Relaxed structures from a DFT study of the solute Al on the (100) surface of Cu (Fm-3m); unreconstructed, with the step along [011], on the vicinal (9 -1 1) surface with terraces 11.4 Å wide, one Al per 7.6 Å of step

They can include metastable forms, forms that only their symmetry keeps from distorting, and reference structures, such as a clean host or a free molecule. Many lattices were held, and may come from another functional.

A slab (1 Al and 80 Cu atoms), relaxed in PBEsol with the first 39 atoms held:
81
Lattice="7.5721 0 0 3.786 11.4974 0 0 0 24.2" pbc="T T F"
Cu 1.262 2.078 5.507
Cu 3.786 2.078 5.507
Cu 6.31 2.078 5.507
Cu 3.786 4.571 5.898
Cu 6.31 4.571 5.898
Cu 8.834 4.571 5.898
Cu 3.786 7.065 6.29
Cu 6.31 7.065 6.29
Cu 8.834 7.065 6.29
Cu 3.786 9.558 6.682
Cu 6.31 9.558 6.682
Cu 8.834 9.558 6.682
Cu 2.524 0.554 7.074
Cu 5.048 0.554 7.074
Cu 7.572 0.554 7.074
Cu 2.524 3.048 7.466
Cu 5.048 3.048 7.466
Cu 7.572 3.048 7.466
Cu 2.524 5.541 7.857
Cu 5.048 5.541 7.857
Cu 7.572 5.541 7.857
Cu 5.048 8.034 8.249
Cu 7.572 8.034 8.249
Cu 10.096 8.034 8.249
Cu 5.048 10.528 8.641
Cu 7.572 10.528 8.641
Cu 10.096 10.528 8.641
Cu 1.262 1.524 9.033
Cu 3.786 1.524 9.033
Cu 6.31 1.524 9.033
Cu 3.786 4.017 9.425
Cu 6.31 4.017 9.425
Cu 8.834 4.017 9.425
Cu 3.786 6.511 9.816
Cu 6.31 6.511 9.816
Cu 8.834 6.511 9.816
Cu 3.786 9.004 10.208
Cu 6.31 9.004 10.208
Cu 8.834 9.004 10.208
Cu 0 0 10.608
Cu 5.048 0 10.608
Cu 6.31 11.494 10.607
Cu 2.524 2.477 11.003
Cu 5.051 2.48 11.001
Cu 7.569 2.48 11.001
Cu 2.524 4.973 11.396
Cu 5.05 4.976 11.382
Cu 7.57 4.976 11.382
Cu 2.524 7.483 11.776
Cu 5.051 7.481 11.771
Cu 7.569 7.481 11.771
Cu 5.049 9.98 12.182
Cu 7.571 9.98 12.182
Cu 10.096 9.987 12.182
Cu 1.262 0.947 12.594
Cu 3.786 0.947 12.594
Cu 6.31 0.956 12.6
Cu 1.255 3.446 12.958
Cu 3.793 3.446 12.958
Cu 6.31 3.453 12.966
Cu 6.31 5.94 13.336
Cu 3.792 5.952 13.331
Cu 8.828 5.952 13.331
Cu 3.787 8.449 13.717
Cu 6.31 8.435 13.721
Cu 8.833 8.449 13.717
Cu 3.788 10.978 14.198
Cu 6.31 10.968 14.195
Cu 8.832 10.978 14.198
Cu 2.524 1.944 14.508
Cu 5.047 1.958 14.514
Cu 7.573 1.958 14.514
Cu 5.054 4.435 14.88
Cu 7.566 4.435 14.88
Al 2.524 4.422 14.962
Cu 2.524 6.918 15.248
Cu 5.048 6.902 15.25
Cu 7.572 6.902 15.25
Cu 5.047 9.362 15.587
Cu 7.573 9.362 15.587
Cu 10.096 9.372 15.588

A slab (1 Al and 80 Cu atoms), relaxed in PBEsol with the first 39 atoms held:
81
Lattice="7.5721 0 0 3.786 11.4974 0 0 0 24.2" pbc="T T F"
Cu 1.262 2.078 5.507
Cu 3.786 2.078 5.507
Cu 6.31 2.078 5.507
Cu 3.786 4.571 5.898
Cu 6.31 4.571 5.898
Cu 8.834 4.571 5.898
Cu 3.786 7.065 6.29
Cu 6.31 7.065 6.29
Cu 8.834 7.065 6.29
Cu 3.786 9.558 6.682
Cu 6.31 9.558 6.682
Cu 8.834 9.558 6.682
Cu 2.524 0.554 7.074
Cu 5.048 0.554 7.074
Cu 7.572 0.554 7.074
Cu 2.524 3.048 7.466
Cu 5.048 3.048 7.466
Cu 7.572 3.048 7.466
Cu 2.524 5.541 7.857
Cu 5.048 5.541 7.857
Cu 7.572 5.541 7.857
Cu 5.048 8.034 8.249
Cu 7.572 8.034 8.249
Cu 10.096 8.034 8.249
Cu 5.048 10.528 8.641
Cu 7.572 10.528 8.641
Cu 10.096 10.528 8.641
Cu 1.262 1.524 9.033
Cu 3.786 1.524 9.033
Cu 6.31 1.524 9.033
Cu 3.786 4.017 9.425
Cu 6.31 4.017 9.425
Cu 8.834 4.017 9.425
Cu 3.786 6.511 9.816
Cu 6.31 6.511 9.816
Cu 8.834 6.511 9.816
Cu 3.786 9.004 10.208
Cu 6.31 9.004 10.208
Cu 8.834 9.004 10.208
Cu 5.048 0.001 10.61
Cu 3.785 11.496 10.607
Cu 6.311 11.496 10.607
Cu 2.523 2.483 11.001
Cu 5.048 2.485 11.004
Cu 7.573 2.483 11.001
Cu 2.522 4.976 11.38
Cu 5.048 4.984 11.38
Cu 7.574 4.976 11.38
Cu 2.524 7.479 11.775
Cu 5.048 7.486 11.773
Cu 7.572 7.479 11.775
Cu 5.048 9.982 12.186
Cu 7.577 9.982 12.195
Cu 10.091 9.982 12.195
Cu 1.262 0.944 12.59
Cu 3.784 0.953 12.595
Cu 6.312 0.953 12.595
Cu 1.262 3.438 12.965
Cu 3.784 3.463 12.953
Cu 6.312 3.463 12.953
Cu 8.834 5.929 13.336
Cu 3.785 5.951 13.333
Cu 6.311 5.951 13.333
Cu 3.787 8.441 13.724
Cu 6.309 8.441 13.724
Cu 8.834 8.424 13.725
Cu 3.797 10.967 14.212
Cu 6.299 10.967 14.212
Al 8.834 11.034 14.326
Cu 2.529 1.942 14.504
Cu 7.568 1.942 14.504
Cu 5.048 2.019 14.505
Cu 2.527 4.417 14.862
Cu 7.569 4.417 14.862
Cu 5.048 4.464 14.865
Cu 2.525 6.885 15.243
Cu 5.048 6.919 15.248
Cu 7.571 6.885 15.243
Cu 7.567 9.341 15.612
Cu 10.101 9.341 15.612
Cu 5.048 9.362 15.605

A slab (1 Al and 80 Cu atoms), relaxed in PBEsol with the first 39 atoms held:
81
Lattice="7.5721 0 0 3.786 11.4974 0 0 0 24.2" pbc="T T F"
Cu 1.262 2.078 5.507
Cu 3.786 2.078 5.507
Cu 6.31 2.078 5.507
Cu 3.786 4.571 5.898
Cu 6.31 4.571 5.898
Cu 8.834 4.571 5.898
Cu 3.786 7.065 6.29
Cu 6.31 7.065 6.29
Cu 8.834 7.065 6.29
Cu 3.786 9.558 6.682
Cu 6.31 9.558 6.682
Cu 8.834 9.558 6.682
Cu 2.524 0.554 7.074
Cu 5.048 0.554 7.074
Cu 7.572 0.554 7.074
Cu 2.524 3.048 7.466
Cu 5.048 3.048 7.466
Cu 7.572 3.048 7.466
Cu 2.524 5.541 7.857
Cu 5.048 5.541 7.857
Cu 7.572 5.541 7.857
Cu 5.048 8.034 8.249
Cu 7.572 8.034 8.249
Cu 10.096 8.034 8.249
Cu 5.048 10.528 8.641
Cu 7.572 10.528 8.641
Cu 10.096 10.528 8.641
Cu 1.262 1.524 9.033
Cu 3.786 1.524 9.033
Cu 6.31 1.524 9.033
Cu 3.786 4.017 9.425
Cu 6.31 4.017 9.425
Cu 8.834 4.017 9.425
Cu 3.786 6.511 9.816
Cu 6.31 6.511 9.816
Cu 8.834 6.511 9.816
Cu 3.786 9.004 10.208
Cu 6.31 9.004 10.208
Cu 8.834 9.004 10.208
Cu -0.001 0 10.61
Cu 2.524 0.002 10.609
Cu 5.049 0 10.61
Cu 2.524 2.486 11.001
Cu 5.048 2.485 11.003
Cu 7.572 2.485 11.003
Cu 2.524 4.971 11.384
Cu 5.049 4.974 11.386
Cu 7.571 4.974 11.386
Cu 2.524 7.47 11.771
Cu 5.053 7.473 11.766
Cu 7.567 7.473 11.766
Cu 5.048 9.983 12.185
Cu 7.572 9.983 12.185
Cu 10.096 9.978 12.196
Cu 1.263 0.952 12.591
Cu 3.785 0.952 12.591
Cu 6.31 0.953 12.593
Cu 1.262 3.447 12.97
Cu 3.786 3.447 12.97
Cu 6.31 3.451 12.971
Cu 3.788 5.937 13.337
Cu 6.31 5.948 13.342
Cu 8.832 5.937 13.337
Cu 3.79 8.431 13.704
Cu 6.31 8.446 13.716
Cu 8.83 8.431 13.704
Cu 3.791 10.986 14.205
Cu 6.31 10.972 14.194
Cu 8.829 10.986 14.205
Cu 2.524 1.944 14.504
Cu 5.049 1.956 14.506
Cu 7.572 1.956 14.506
Cu 2.524 4.424 14.87
Cu 5.048 4.438 14.871
Cu 7.572 4.438 14.871
Cu 2.524 6.903 15.238
Cu 5.048 6.915 15.246
Cu 7.572 6.915 15.246
Cu 5.046 9.368 15.591
Cu 7.574 9.368 15.591
Al 10.096 9.4 15.668

A slab (1 Al and 81 Cu atoms), relaxed in PBEsol with the first 39 atoms held:
82
Lattice="7.5721 0 0 3.786 11.4974 0 0 0 24.2" pbc="T T F"
Cu 1.262 2.078 5.507
Cu 3.786 2.078 5.507
Cu 6.31 2.078 5.507
Cu 3.786 4.571 5.898
Cu 6.31 4.571 5.898
Cu 8.834 4.571 5.898
Cu 3.786 7.065 6.29
Cu 6.31 7.065 6.29
Cu 8.834 7.065 6.29
Cu 3.786 9.558 6.682
Cu 6.31 9.558 6.682
Cu 8.834 9.558 6.682
Cu 2.524 0.554 7.074
Cu 5.048 0.554 7.074
Cu 7.572 0.554 7.074
Cu 2.524 3.048 7.466
Cu 5.048 3.048 7.466
Cu 7.572 3.048 7.466
Cu 2.524 5.541 7.857
Cu 5.048 5.541 7.857
Cu 7.572 5.541 7.857
Cu 5.048 8.034 8.249
Cu 7.572 8.034 8.249
Cu 10.096 8.034 8.249
Cu 5.048 10.528 8.641
Cu 7.572 10.528 8.641
Cu 10.096 10.528 8.641
Cu 1.262 1.524 9.033
Cu 3.786 1.524 9.033
Cu 6.31 1.524 9.033
Cu 3.786 4.017 9.425
Cu 6.31 4.017 9.425
Cu 8.834 4.017 9.425
Cu 3.786 6.511 9.816
Cu 6.31 6.511 9.816
Cu 8.834 6.511 9.816
Cu 3.786 9.004 10.208
Cu 6.31 9.004 10.208
Cu 8.834 9.004 10.208
Cu 0.002 0 10.604
Cu 2.524 0.009 10.61
Cu 5.046 0 10.604
Cu 2.524 2.49 11.005
Cu 5.047 2.486 11.006
Cu 7.573 2.486 11.006
Cu 2.524 4.976 11.385
Cu 5.047 4.976 11.387
Cu 7.573 4.976 11.387
Cu 2.524 7.472 11.774
Cu 5.049 7.479 11.779
Cu 7.571 7.479 11.779
Cu 5.057 9.975 12.163
Cu 7.563 9.975 12.163
Cu 10.096 9.977 12.188
Cu 1.263 0.968 12.591
Cu 3.785 0.968 12.591
Cu 6.31 0.954 12.583
Cu 1.256 3.448 12.977
Cu 3.792 3.448 12.977
Cu 6.31 3.445 12.974
Cu 3.786 5.941 13.342
Cu 6.31 5.947 13.339
Cu 8.834 5.941 13.342
Cu 3.784 8.439 13.723
Cu 8.836 8.439 13.723
Cu 6.31 8.46 13.736
Cu 3.847 10.947 14.142
Cu 8.773 10.947 14.142
Cu 6.31 10.974 14.191
Cu 2.524 1.948 14.511
Cu 5.041 1.958 14.57
Cu 7.579 1.958 14.57
Cu 2.524 4.43 14.87
Cu 5.051 4.441 14.877
Cu 7.569 4.441 14.877
Cu 2.524 6.92 15.246
Cu 5.048 6.919 15.24
Cu 7.573 6.919 15.24
Cu 5.039 9.376 15.617
Cu 7.581 9.376 15.617
Cu 10.096 9.409 15.619
Al 6.31 0.356 15.973

A slab (1 Al and 81 Cu atoms), relaxed in PBEsol with the first 39 atoms held:
82
Lattice="7.5721 0 0 3.786 11.4974 0 0 0 24.2" pbc="T T F"
Cu 1.262 2.078 5.507
Cu 3.786 2.078 5.507
Cu 6.31 2.078 5.507
Cu 3.786 4.571 5.898
Cu 6.31 4.571 5.898
Cu 8.834 4.571 5.898
Cu 3.786 7.065 6.29
Cu 6.31 7.065 6.29
Cu 8.834 7.065 6.29
Cu 3.786 9.558 6.682
Cu 6.31 9.558 6.682
Cu 8.834 9.558 6.682
Cu 2.524 0.554 7.074
Cu 5.048 0.554 7.074
Cu 7.572 0.554 7.074
Cu 2.524 3.048 7.466
Cu 5.048 3.048 7.466
Cu 7.572 3.048 7.466
Cu 2.524 5.541 7.857
Cu 5.048 5.541 7.857
Cu 7.572 5.541 7.857
Cu 5.048 8.034 8.249
Cu 7.572 8.034 8.249
Cu 10.096 8.034 8.249
Cu 5.048 10.528 8.641
Cu 7.572 10.528 8.641
Cu 10.096 10.528 8.641
Cu 1.262 1.524 9.033
Cu 3.786 1.524 9.033
Cu 6.31 1.524 9.033
Cu 3.786 4.017 9.425
Cu 6.31 4.017 9.425
Cu 8.834 4.017 9.425
Cu 3.786 6.511 9.816
Cu 6.31 6.511 9.816
Cu 8.834 6.511 9.816
Cu 3.786 9.004 10.208
Cu 6.31 9.004 10.208
Cu 8.834 9.004 10.208
Cu 0.001 0.003 10.614
Cu 2.523 0.003 10.614
Cu 5.048 0.001 10.601
Cu 2.529 2.482 11
Cu 5.048 2.485 11.014
Cu 7.567 2.482 11
Cu 2.528 4.981 11.379
Cu 5.048 4.972 11.388
Cu 7.568 4.981 11.379
Cu 2.522 7.475 11.779
Cu 5.048 7.481 11.771
Cu 7.574 7.475 11.779
Cu 5.048 9.98 12.185
Cu 7.572 9.983 12.182
Cu 10.096 9.983 12.182
Cu 1.262 0.961 12.603
Cu 3.791 0.951 12.593
Cu 6.305 0.951 12.593
Cu 1.262 3.455 12.943
Cu 3.779 3.452 12.975
Cu 6.317 3.452 12.975
Cu 3.789 5.942 13.337
Cu 6.307 5.942 13.337
Cu 8.834 5.928 13.343
Cu 3.785 8.441 13.72
Cu 6.311 8.441 13.72
Cu 8.834 8.442 13.718
Cu 3.787 10.968 14.197
Cu 6.309 10.968 14.197
Cu 8.834 10.976 14.198
Cu 2.554 1.926 14.533
Cu 7.542 1.926 14.533
Cu 5.048 1.958 14.516
Cu 5.048 4.428 14.888
Cu 2.555 4.453 14.918
Cu 7.541 4.453 14.918
Cu 2.522 6.909 15.247
Cu 5.048 6.903 15.243
Cu 7.574 6.909 15.247
Cu 5.048 9.357 15.592
Cu 7.574 9.362 15.588
Cu 10.094 9.362 15.588
Al 1.262 2.951 16.318
